Relaxed structures: Cmmm Nb5B6(010) on P21/c La2SiO5(010)

6 cells of Nb5B6(010) on 1 of La2SiO5(010), with [201] along [001]; the film is strained by +2.3% and −3.4% in the plane and +0.5% along its normal. The learned potential PET-MAD placed the film on the substrate, for up to three pairs of terminations. DFT then relaxed up to 6 Å on each side of the interface, with the rest of the substrate held and the rest of the film rigid, and the same atoms of each slab alone.

The strained slab of Cmmm Nb5B6(010) alone (72 B and 60 Nb atoms), relaxed in r2SCAN+rVV10:
132
Lattice="7.0117 0 0 -2.962 8.7938 0 0 0 34.56" pbc="T T F"
Nb 3.575 1.14 6.788
Nb 0.744 2.606 6.788
Nb 4.925 4.071 6.788
Nb 2.094 5.537 6.788
Nb -0.737 7.002 6.788
Nb 3.444 8.468 6.788
B 1.484 0.407 7.545
B 5.665 1.873 7.545
B 2.834 3.338 7.545
B 0.003 4.804 7.545
B 4.184 6.27 7.545
B 1.353 7.735 7.545
B 0.069 1.14 8.502
B 4.25 2.605 8.502
B 1.419 4.071 8.502
B -1.412 5.537 8.502
B 2.769 7.002 8.502
B -0.062 8.468 8.502
Nb 4.99 0.407 9.296
Nb 2.159 1.872 9.296
Nb -0.671 3.338 9.296
Nb 3.509 4.804 9.296
Nb 0.678 6.269 9.296
Nb -2.152 7.735 9.296
Nb 0.069 1.14 11.154
Nb 4.25 2.606 11.154
Nb 1.419 4.071 11.154
Nb -1.412 5.537 11.154
Nb 2.769 7.002 11.154
Nb -0.062 8.468 11.154
B 4.99 0.406 11.889
B 2.159 1.872 11.889
B -0.672 3.337 11.889
B 3.509 4.803 11.889
B 0.678 6.269 11.889
B -2.153 7.734 11.889
B 3.575 1.141 12.851
B 0.744 2.607 12.851
B 4.925 4.072 12.851
B 2.094 5.538 12.851
B -0.737 7.003 12.851
B 3.444 8.469 12.851
Nb 1.485 0.409 13.756
Nb 5.665 1.874 13.756
Nb 2.835 3.34 13.756
Nb 0.004 4.806 13.756
Nb 4.185 6.271 13.756
Nb 1.354 7.737 13.756
B 3.574 1.141 14.661
B 0.743 2.606 14.661
B 4.924 4.072 14.661
B 2.093 5.538 14.661
B -0.737 7.003 14.661
B 3.443 8.469 14.661
B 4.99 0.407 15.624
B 2.159 1.873 15.624
B -0.672 3.339 15.624
B 3.509 4.804 15.624
B 0.678 6.27 15.624
B -2.153 7.736 15.624
Nb 0.068 1.14 16.373
Nb 4.249 2.606 16.373
Nb 1.418 4.072 16.373
Nb -1.413 5.537 16.373
Nb 2.768 7.003 16.373
Nb -0.063 8.469 16.373
Nb 4.989 0.407 18.196
Nb 2.158 1.873 18.196
Nb -0.673 3.339 18.196
Nb 3.508 4.804 18.196
Nb 0.677 6.27 18.196
Nb -2.154 7.736 18.196
B 0.068 1.14 18.956
B 4.249 2.605 18.956
B 1.418 4.071 18.956
B -1.413 5.537 18.956
B 2.768 7.002 18.956
B -0.063 8.468 18.956
B 1.484 0.408 19.991
B 5.664 1.873 19.991
B 2.833 3.339 19.991
B 0.003 4.804 19.991
B 4.183 6.27 19.991
B 1.352 7.736 19.991
Nb 3.574 1.14 20.75
Nb 0.743 2.606 20.75
Nb 4.924 4.071 20.75
Nb 2.093 5.537 20.75
Nb -0.738 7.003 20.75
Nb 3.443 8.468 20.75
Nb 1.484 0.407 22.574
Nb 5.664 1.873 22.574
Nb 2.833 3.339 22.574
Nb 0.003 4.804 22.574
Nb 4.183 6.27 22.574
Nb 1.352 7.735 22.574
B 3.573 1.14 23.32
B 0.742 2.606 23.32
B 4.923 4.071 23.32
B 2.092 5.537 23.32
B -0.739 7.003 23.32
B 3.442 8.468 23.32
B 4.987 0.408 24.274
B 2.156 1.874 24.274
B -0.675 3.34 24.274
B 3.506 4.805 24.274
B 0.675 6.271 24.274
B -2.156 7.736 24.274
Nb 0.066 1.141 25.175
Nb 4.247 2.607 25.175
Nb 1.416 4.073 25.175
Nb -1.415 5.538 25.175
Nb 2.766 7.004 25.175
Nb -0.065 8.47 25.175
B 4.987 0.407 26.079
B 2.156 1.872 26.079
B -0.675 3.338 26.079
B 3.506 4.804 26.079
B 0.675 6.269 26.079
B -2.156 7.735 26.079
B 3.572 1.137 27.026
B 0.741 2.603 27.026
B 4.922 4.069 27.026
B 2.091 5.534 27.026
B -0.74 7 27.026
B 3.441 8.465 27.026
Nb 1.482 0.406 27.738
Nb 5.663 1.871 27.738
Nb 2.832 3.337 27.738
Nb 0.001 4.802 27.738
Nb 4.182 6.268 27.738
Nb 1.351 7.734 27.738

The interface (72 B, 20 La, 60 Nb, 50 O and 10 Si atoms), relaxed in r2SCAN+rVV10:
212
Lattice="7.0117 0 0 -2.962 8.7938 0 0 0 56" pbc="T T F"
O -0.28 3.738 7.606
O -0.182 1.078 8.393
O 1.026 7.808 8.402
La -1.102 8.633 8.45
La 0.918 5.48 8.653
Si -0.38 2.646 8.76
O -1.247 6.298 8.838
O 3.266 5.423 9.19
O 5.292 2.623 9.759
O 0.806 3.132 9.818
Si 4.555 6.111 9.908
La 5.159 0.142 10.085
O 2.796 0.94 10.206
O 4.349 7.703 10.32
La 3.096 3.392 10.599
O 4.907 5.214 11.208
O 1.329 5.254 11.243
La -0.475 3.397 11.965
O 6.346 0.999 12.127
O 0.948 7.767 12.102
La 1.575 0.075 12.15
Si 1.122 6.204 12.523
O 1.717 2.571 12.578
O 4.192 3.191 12.842
O -0.131 5.59 13.382
O 2.348 6.218 13.632
Si 2.915 2.626 13.686
O -2.303 7.8 14.049
La 2.444 8.693 14.036
O 3.111 1.05 14.095
La 4.545 5.372 14.256
O -0.83 3.582 14.996
O 2.676 3.582 14.957
La 1.04 5.372 15.697
O 6.617 1.05 15.858
O 1.203 7.8 15.903
La -1.062 8.693 15.917
Si -0.591 2.626 16.267
O -1.158 6.218 16.321
O 3.375 5.59 16.571
O 0.674 3.204 17.133
O 5.208 2.575 17.383
Si 4.641 6.167 17.437
La 5.111 0.101 17.787
O 2.846 0.994 17.8
O -2.568 7.744 17.845
La 3.01 3.422 18.006
O 1.373 5.212 18.747
O 4.879 5.212 18.708
La -0.496 3.422 19.448
O 0.938 7.744 19.609
La 1.605 0.101 19.668
O 6.352 0.994 19.654
Si 1.135 6.167 20.018
O 1.702 2.575 20.072
O 4.18 3.204 20.322
O -0.143 5.563 20.848
O 2.321 6.216 21.137
Si 2.904 2.635 21.206
O -2.334 7.763 21.413
La 4.511 5.444 21.467
La 2.436 8.742 21.538
O 3.076 1.084 21.673
O 2.703 3.666 22.449
O -0.593 3.447 22.528
O -0.121 0.87 23.239
La 0.859 5.247 23.228
O 1.093 7.623 23.248
O -1.591 6.142 23.547
La -1.056 8.547 23.566
Si -0.547 2.382 23.769
O 4.993 1.998 24.296
O 2.931 5.773 24.732
O 0.593 2.894 24.853
Si 4.558 5.958 24.939
La 3.07 3.077 25.016
La 2.209 8.373 25.132
O 3.094 0.614 25.493
O 5.087 4.538 25.483
O -2.174 7.426 25.644
Nb 0.7 2.615 27.375
Nb 2.108 5.609 27.401
Nb -0.738 7.067 27.401
Nb 3.552 1.142 27.483
Nb 4.979 4.1 27.488
Nb 3.539 8.434 27.498
B 2.845 3.35 28.073
B 1.502 0.469 28.241
B 5.661 1.889 28.212
B 0.036 4.837 28.198
B 4.217 6.243 28.24
B 1.37 7.758 28.18
B 1.444 4.081 29.047
B 0.076 1.184 29.115
B 4.261 2.629 29.13
B -1.373 5.554 29.122
B 2.782 7.006 29.113
B -0.046 8.482 29.121
Nb 2.177 1.906 30.038
Nb 3.523 4.809 30.035
Nb 0.699 6.29 30.044
Nb -2.128 7.749 30.046
Nb 5.009 0.432 30.057
Nb -0.644 3.358 30.054
B 4.266 2.631 30.949
B 1.444 4.09 30.933
B -1.389 5.56 30.949
B 2.787 7.022 30.943
B -0.044 8.484 30.949
B 0.088 1.161 30.951
B 1.505 0.429 31.903
B 5.684 1.894 31.912
B 2.853 3.36 31.909
B 0.028 4.824 31.904
B 4.202 6.285 31.901
B 1.372 7.753 31.906
Nb 3.595 1.159 32.662
Nb 0.764 2.625 32.662
Nb 4.945 4.091 32.662
Nb 2.114 5.556 32.662
Nb -0.717 7.022 32.662
Nb 3.464 8.488 32.662
Nb 1.504 0.426 34.485
Nb 5.685 1.892 34.485
Nb 2.854 3.358 34.485
Nb 0.024 4.823 34.485
Nb 4.204 6.289 34.485
Nb 1.373 7.755 34.485
B 3.595 1.159 35.246
B 0.764 2.624 35.246
B 4.945 4.09 35.246
B 2.114 5.556 35.246
B -0.717 7.021 35.246
B 3.464 8.487 35.246
B 5.011 0.427 36.281
B 2.18 1.892 36.281
B -0.651 3.358 36.281
B 3.53 4.823 36.281
B 0.699 6.289 36.281
B -2.132 7.755 36.281
Nb 0.09 1.159 37.04
Nb 4.27 2.625 37.04
Nb 1.44 4.09 37.04
Nb -1.391 5.556 37.04
Nb 2.789 7.022 37.04
Nb -0.042 8.487 37.04
Nb 5.01 0.426 38.863
Nb 2.18 1.892 38.863
Nb -0.651 3.357 38.863
Nb 3.529 4.823 38.863
Nb 0.699 6.289 38.863
Nb -2.132 7.755 38.863
B 0.09 1.158 39.613
B 4.271 2.624 39.613
B 1.44 4.089 39.613
B -1.391 5.555 39.613
B 2.79 7.021 39.613
B -0.041 8.486 39.613
B 1.506 0.427 40.576
B 5.686 1.893 40.576
B 2.856 3.358 40.576
B 0.025 4.824 40.576
B 4.205 6.29 40.576
B 1.375 7.755 40.576
Nb 3.596 1.16 41.48
Nb 0.765 2.626 41.48
Nb 4.946 4.092 41.48
Nb 2.115 5.557 41.48
Nb -0.716 7.023 41.48
Nb 3.465 8.489 41.48
B 1.505 0.427 42.386
B 5.686 1.892 42.386
B 2.855 3.358 42.386
B 0.024 4.824 42.386
B 4.205 6.289 42.386
B 1.374 7.755 42.386
B 0.089 1.159 43.349
B 4.27 2.625 43.349
B 1.439 4.09 43.349
B -1.392 5.556 43.349
B 2.789 7.022 43.349
B -0.042 8.487 43.349
Nb 5.011 0.427 44.089
Nb 2.18 1.893 44.089
Nb -0.651 3.359 44.089
Nb 3.53 4.824 44.089
Nb 0.699 6.29 44.089
Nb -2.132 7.756 44.089
Nb 0.09 1.157 45.911
Nb 4.271 2.623 45.911
Nb 1.44 4.089 45.911
Nb -1.391 5.554 45.911
Nb 2.79 7.02 45.911
Nb -0.041 8.486 45.911
B 5.01 0.425 46.675
B 2.179 1.891 46.675
B -0.652 3.356 46.675
B 3.529 4.822 46.675
B 0.698 6.287 46.675
B -2.133 7.753 46.675
B 3.595 1.156 47.665
B 0.764 2.622 47.665
B 4.945 4.087 47.665
B 2.114 5.553 47.665
B -0.717 7.019 47.665
B 3.464 8.484 47.665
Nb 1.504 0.426 48.414
Nb 5.685 1.891 48.414
Nb 2.854 3.357 48.414
Nb 0.023 4.823 48.414
Nb 4.204 6.288 48.414
Nb 1.373 7.754 48.414

The strained slab of Cmmm Nb5B6(010) alone (72 B and 60 Nb atoms), relaxed in r2SCAN+rVV10:
132
Lattice="7.0117 0 0 -2.962 8.7938 0 0 0 34.56" pbc="T T F"
Nb 3.608 1.143 6.8
Nb 0.777 2.608 6.8
Nb 4.957 4.074 6.8
Nb 2.127 5.54 6.8
Nb -0.704 7.005 6.8
Nb 3.476 8.471 6.8
B 1.517 0.41 7.51
B 5.698 1.875 7.51
B 2.867 3.341 7.51
B 0.036 4.807 7.51
B 4.217 6.272 7.51
B 1.386 7.738 7.51
B 0.102 1.143 8.428
B 4.282 2.608 8.428
B 1.452 4.074 8.428
B -1.379 5.54 8.428
B 2.801 7.005 8.428
B -0.03 8.471 8.428
Nb 5.023 0.41 9.37
Nb 2.192 1.875 9.37
Nb -0.639 3.341 9.37
Nb 3.542 4.807 9.37
Nb 0.711 6.272 9.37
Nb -2.12 7.738 9.37
B 0.102 1.143 10.268
B 4.282 2.608 10.268
B 1.452 4.074 10.268
B -1.379 5.54 10.268
B 2.801 7.005 10.268
B -0.03 8.471 10.268
B 1.517 0.41 11.228
B 5.698 1.875 11.228
B 2.867 3.341 11.228
B 0.036 4.807 11.228
B 4.217 6.272 11.228
B 1.386 7.738 11.228
Nb 3.608 1.143 11.986
Nb 0.777 2.608 11.986
Nb 4.957 4.074 11.986
Nb 2.127 5.539 11.986
Nb -0.704 7.005 11.986
Nb 3.476 8.471 11.986
Nb 1.517 0.41 13.809
Nb 5.698 1.875 13.809
Nb 2.867 3.341 13.809
Nb 0.036 4.807 13.809
Nb 4.217 6.272 13.809
Nb 1.386 7.738 13.809
B 3.608 1.142 14.57
B 0.777 2.607 14.57
B 4.958 4.073 14.57
B 2.127 5.539 14.57
B -0.704 7.005 14.57
B 3.477 8.47 14.57
B 5.023 0.41 15.605
B 2.192 1.875 15.605
B -0.639 3.341 15.605
B 3.542 4.807 15.605
B 0.711 6.272 15.605
B -2.12 7.738 15.605
Nb 0.102 1.142 16.364
Nb 4.283 2.608 16.364
Nb 1.452 4.074 16.364
Nb -1.379 5.539 16.364
Nb 2.802 7.005 16.364
Nb -0.029 8.471 16.364
Nb 5.023 0.41 18.187
Nb 2.192 1.875 18.187
Nb -0.639 3.341 18.187
Nb 3.542 4.806 18.187
Nb 0.711 6.272 18.187
Nb -2.12 7.738 18.187
B 0.102 1.141 18.937
B 4.283 2.607 18.937
B 1.452 4.073 18.937
B -1.379 5.538 18.937
B 2.802 7.004 18.937
B -0.029 8.47 18.937
B 1.518 0.41 19.9
B 5.699 1.876 19.9
B 2.868 3.342 19.9
B 0.037 4.807 19.9
B 4.218 6.273 19.9
B 1.387 7.739 19.9
Nb 3.609 1.144 20.804
Nb 0.778 2.609 20.804
Nb 4.958 4.075 20.804
Nb 2.128 5.54 20.804
Nb -0.703 7.006 20.804
Nb 3.478 8.472 20.804
B 1.518 0.41 21.71
B 5.698 1.876 21.71
B 2.868 3.341 21.71
B 0.037 4.807 21.71
B 4.217 6.273 21.71
B 1.387 7.738 21.71
B 0.102 1.143 22.672
B 4.283 2.608 22.672
B 1.452 4.074 22.672
B -1.379 5.539 22.672
B 2.802 7.005 22.672
B -0.029 8.471 22.672
Nb 5.023 0.411 23.413
Nb 2.192 1.877 23.413
Nb -0.639 3.342 23.413
Nb 3.542 4.808 23.413
Nb 0.711 6.273 23.413
Nb -2.12 7.739 23.413
Nb 0.103 1.141 25.235
Nb 4.284 2.606 25.235
Nb 1.453 4.072 25.235
Nb -1.378 5.537 25.235
Nb 2.803 7.003 25.235
Nb -0.028 8.469 25.235
B 5.023 0.408 25.999
B 2.192 1.874 25.999
B -0.639 3.34 25.999
B 3.542 4.805 25.999
B 0.711 6.271 25.999
B -2.12 7.736 25.999
B 3.607 1.139 26.989
B 0.776 2.605 26.989
B 4.957 4.071 26.989
B 2.126 5.536 26.989
B -0.705 7.002 26.989
B 3.476 8.468 26.989
Nb 1.516 0.409 27.738
Nb 5.697 1.875 27.738
Nb 2.866 3.34 27.738
Nb 0.035 4.806 27.738
Nb 4.216 6.271 27.738
Nb 1.385 7.737 27.738
